Relaxed surfaces of Fe11B3 (Fm-3m)

Miller indices refer to the conventional cell with roughly a = 10.6 Å. A slab's termination, or an adsorbate's site, needn't be the most stable one. Unless it was free, the lattice is the bulk crystal's, which may come from another functional.

A (111) slab (12 B and 44 Fe atoms, net moment 112.7 μB), relaxed in r2SCAN:
56
Lattice="7.5073 0 0 -3.7536 6.5015 0 0 0 24.9649" pbc="T T F"
Fe -1.764 3.316 7.119
Fe 1.764 3.316 7.119
Fe 0 6.372 7.119
Fe 1.411 0.814 7.35
Fe 6.097 0.814 7.35
Fe 3.754 4.873 7.35
B 0 2.341 7.695
B -1.726 5.331 7.695
B 1.726 5.331 7.695
Fe 3.754 2.167 7.991
Fe 0 4.334 8.426
Fe -1.255 2.194 9.415
Fe 1.255 2.194 9.415
Fe -2.481 4.317 9.415
Fe 2.481 4.317 9.415
Fe -1.226 6.492 9.415
Fe 1.226 6.492 9.415
Fe 3.754 2.167 10.369
Fe 0 4.334 10.914
B 2.058 1.188 11.101
B 5.449 1.188 11.101
B 3.754 4.125 11.101
Fe 0 1.466 11.479
Fe -2.484 5.768 11.479
Fe 2.484 5.768 11.479
Fe 3.754 0.127 11.769
Fe 1.987 3.187 11.769
Fe 5.521 3.187 11.769
Fe 1.987 1.147 13.196
Fe 5.521 1.147 13.196
Fe 3.754 4.207 13.196
Fe 0 2.868 13.486
Fe -1.27 5.068 13.486
Fe 1.27 5.068 13.486
B 3.754 0.209 13.864
B 2.058 3.146 13.864
B 5.449 3.146 13.864
Fe 0 0 14.051
Fe 3.754 2.167 14.596
Fe 2.481 0.017 15.55
Fe 5.026 0.017 15.55
Fe 1.255 2.14 15.55
Fe 6.252 2.14 15.55
Fe 2.528 4.344 15.55
Fe 4.979 4.344 15.55
Fe 0 0 16.539
Fe 3.754 2.167 16.973
B 0 1.993 17.27
B -2.028 5.505 17.27
B 2.028 5.505 17.27
Fe -1.411 3.52 17.615
Fe 1.411 3.52 17.615
Fe 0 5.963 17.615
Fe 1.764 1.019 17.846
Fe 5.743 1.019 17.846
Fe 3.754 4.464 17.846

A (110) slab (18 B and 66 Fe atoms, net moment 168 μB), relaxed in r2SCAN with the first 28 atoms held:
84
Lattice="7.5073 0 0 0 10.6169 0 0 0 24.1773" pbc="T T F"
Fe 3.754 5.308 10.824
Fe 1.265 1.789 10.865
Fe 6.242 1.789 10.865
Fe 1.265 8.828 10.865
Fe 6.242 8.828 10.865
B 1.691 5.308 11.291
B 5.816 5.308 11.291
Fe 0 4.066 11.357
Fe 0 6.551 11.357
Fe 3.754 1.242 11.597
Fe 3.754 9.375 11.597
B 2.063 0 11.663
B 5.445 0 11.663
Fe 0 0 12.13
Fe 2.489 3.519 12.089
Fe 5.019 3.519 12.089
Fe 2.489 7.097 12.089
Fe 5.019 7.097 12.089
Fe 1.997 1.242 13.354
Fe 5.51 1.242 13.354
B 3.754 2.391 13.354
Fe 0 2.654 13.354
Fe 1.224 5.308 13.354
Fe 6.284 5.308 13.354
Fe 0 7.963 13.354
B 3.754 8.226 13.354
Fe 1.997 9.375 13.354
Fe 5.51 9.375 13.354
Fe 0 0 7.226
Fe 2.526 3.495 7.213
Fe 4.982 3.495 7.213
Fe 2.526 7.122 7.213
Fe 4.982 7.122 7.213
B 2.081 0 7.572
B 5.427 0 7.572
Fe 3.754 1.256 7.579
Fe 3.754 9.361 7.579
Fe 0 4.01 7.818
Fe 0 6.607 7.818
B 1.66 5.308 7.853
B 5.848 5.308 7.853
Fe 1.339 1.782 8.346
Fe 6.168 1.782 8.346
Fe 1.339 8.834 8.346
Fe 6.168 8.834 8.346
Fe 3.754 5.308 8.371
Fe 2.554 0 9.617
Fe 4.953 0 9.617
Fe 3.754 2.64 9.589
B 0 2.876 9.583
Fe 1.738 4.064 9.58
Fe 5.769 4.064 9.58
Fe 1.738 6.553 9.58
Fe 5.769 6.553 9.58
B 0 7.741 9.583
Fe 3.754 7.977 9.589
Fe 0 0 14.61
Fe 2.497 3.54 14.61
Fe 5.011 3.54 14.61
Fe 2.497 7.077 14.61
Fe 5.011 7.077 14.61
B 2.057 0 15.031
B 5.45 0 15.031
Fe 3.754 1.249 15.079
Fe 3.754 9.368 15.079
Fe 0 4.09 15.337
Fe 0 6.527 15.337
B 1.708 5.308 15.429
B 5.799 5.308 15.429
Fe 1.27 1.783 15.895
Fe 6.237 1.783 15.895
Fe 1.27 8.834 15.895
Fe 6.237 8.834 15.895
Fe 3.754 5.308 16.1
Fe 3.754 2.503 16.987
B 0 2.901 17.025
Fe 1.777 3.938 17.034
Fe 5.73 3.938 17.034
Fe 1.777 6.679 17.034
Fe 5.73 6.679 17.034
B 0 7.716 17.025
Fe 3.754 8.114 16.987
Fe 2.552 0 17.087
Fe 4.956 0 17.087

A (100) slab (12 B and 44 Fe atoms, net moment 112.3 μB), relaxed in r2SCAN with the first 23 atoms held:
56
Lattice="7.5073 0 0 0 7.5073 0 0 0 23.5147" pbc="T T F"
Fe 3.754 1.997 9.894
Fe 1.997 3.754 9.894
Fe 5.51 3.754 9.894
Fe 3.754 5.51 9.894
Fe 2.53 0 11.136
Fe 4.977 0 11.136
B 2.063 2.063 11.136
B 5.445 2.063 11.136
Fe 0 2.53 11.136
Fe 0 4.977 11.136
B 2.063 5.445 11.136
B 5.445 5.445 11.136
Fe 3.754 1.997 12.378
Fe 1.997 3.754 12.378
Fe 5.51 3.754 12.378
Fe 3.754 5.51 12.378
Fe 1.265 1.265 12.925
Fe 6.242 1.265 12.925
Fe 1.265 6.242 12.925
Fe 6.242 6.242 12.925
B 3.754 3.754 13.528
Fe 3.754 0 13.79
Fe 0 3.754 13.79
Fe 1.799 0 7.096
Fe 5.708 0 7.096
Fe 0 1.799 7.096
Fe 0 5.708 7.096
Fe 2.45 2.45 7.586
Fe 5.057 2.45 7.586
Fe 2.45 5.057 7.586
Fe 5.057 5.057 7.586
B 0 0 8.203
Fe 3.754 0 8.504
Fe 0 3.754 8.504
B 3.754 3.754 8.691
Fe 1.275 1.275 9.318
Fe 6.232 1.275 9.318
Fe 1.275 6.232 9.318
Fe 6.232 6.232 9.318
B 0 0 14.155
Fe 2.495 2.495 14.578
Fe 5.012 2.495 14.578
Fe 2.495 5.012 14.578
Fe 5.012 5.012 14.578
Fe 1.769 0 15.33
Fe 5.739 0 15.33
Fe 0 1.769 15.33
Fe 0 5.739 15.33
Fe 3.754 1.193 16.315
B 1.754 1.754 16.316
B 5.753 1.754 16.316
Fe 1.193 3.754 16.315
Fe 6.314 3.754 16.315
B 1.754 5.753 16.316
B 5.753 5.753 16.316
Fe 3.754 6.314 16.315
